Relaxed structures from a DFT study of the gas-phase ligand exchange MoO2Br2 + Al(C2H5)3 → MoO2(C2H5)Br + Al(C2H5)2Br

They can include metastable forms and fragments. Learned potentials proposed many of the starting structures.

A free molecule (1 Br, 2 C, 5 H, 1 Mo and 2 O atoms, singlet), relaxed in ωB97X-D3(BJ):
11
pbc="F F F"
Mo 0.751 -0.018 1.374
Br -1.17 -0.133 2.811
C 0.157 0.617 -0.524
H 1.051 0.815 -1.136
H -0.344 1.589 -0.352
C -0.774 -0.415 -1.166
H -0.242 -1.357 -1.37
H -1.637 -0.649 -0.522
H -1.175 -0.04 -2.122
O 1.489 -1.489 1.119
O 1.893 1.079 1.887

A free molecule (1 Al, 1 Br, 4 C and 10 H atoms, singlet), relaxed in ωB97X-D3(BJ):
16
pbc="F F F"
Al 0.034 -0.069 0.25
Br 0.297 -0.67 2.421
C -0.342 1.805 -0.12
H 0.449 2.17 -0.804
H -1.267 1.845 -0.726
C -0.458 2.724 1.104
H -0.666 3.77 0.821
H -1.265 2.398 1.779
H 0.468 2.721 1.701
C 0.202 -1.466 -1.094
H 0.977 -1.14 -1.814
H -0.734 -1.471 -1.684
C 0.514 -2.875 -0.569
H 1.462 -2.897 -0.008
H 0.593 -3.615 -1.383
H -0.265 -3.229 0.125

The products' complex (1 Al, 2 Br, 6 C, 15 H, 1 Mo and 2 O atoms, singlet), relaxed in ωB97X-D3(BJ):
27
pbc="F F F"
Mo -1.566 -0.845 -0.06
Br -1.438 -3 1.019
Br 0.579 -0.243 1.685
O -0.337 -0.433 -1.222
O -2.938 -1.097 -0.946
Al 1.383 0.006 -0.601
C 1.663 1.898 -0.986
H 1.829 1.998 -2.075
H 2.615 2.215 -0.52
C 0.528 2.832 -0.543
H 0.711 3.885 -0.816
H 0.39 2.801 0.551
H -0.435 2.545 -1
C 2.603 -1.457 -1.012
H 3.545 -1.293 -0.458
H 2.881 -1.386 -2.081
C 2.049 -2.856 -0.705
H 2.763 -3.659 -0.954
H 1.796 -2.964 0.363
H 1.125 -3.06 -1.271
C -2.356 0.848 0.889
H -1.564 1.55 1.174
H -3.071 1.335 0.212
C -3.046 0.209 2.099
H -3.635 0.971 2.636
H -3.753 -0.587 1.809
H -2.321 -0.211 2.812

The reactants' complex (1 Al, 2 Br, 6 C, 15 H, 1 Mo and 2 O atoms, singlet), relaxed in ωB97X-D3(BJ):
27
pbc="F F F"
Mo -0.564 -1.239 -2.399
Br -0.542 0.076 -4.364
Br -2.286 -2.856 -2.545
O 0.889 -1.991 -2.243
O -0.795 -0.243 -1.057
Al 0.207 0.32 0.64
C 2.03 0.359 -0.125
H 2.704 0.684 0.691
H 2.375 -0.658 -0.383
C 2.216 1.298 -1.326
H 3.257 1.338 -1.693
H 1.917 2.331 -1.083
H 1.597 0.998 -2.192
C -0.708 2.038 0.956
H -0.542 2.706 0.09
H -0.222 2.552 1.807
C -2.213 1.899 1.228
H -2.407 1.283 2.122
H -2.718 2.868 1.387
H -2.733 1.403 0.389
C -0.26 -1.251 1.746
H 0.414 -1.227 2.625
H -1.279 -1.156 2.163
C -0.11 -2.607 1.041
H -0.244 -3.469 1.717
H -0.864 -2.735 0.243
H 0.881 -2.719 0.569
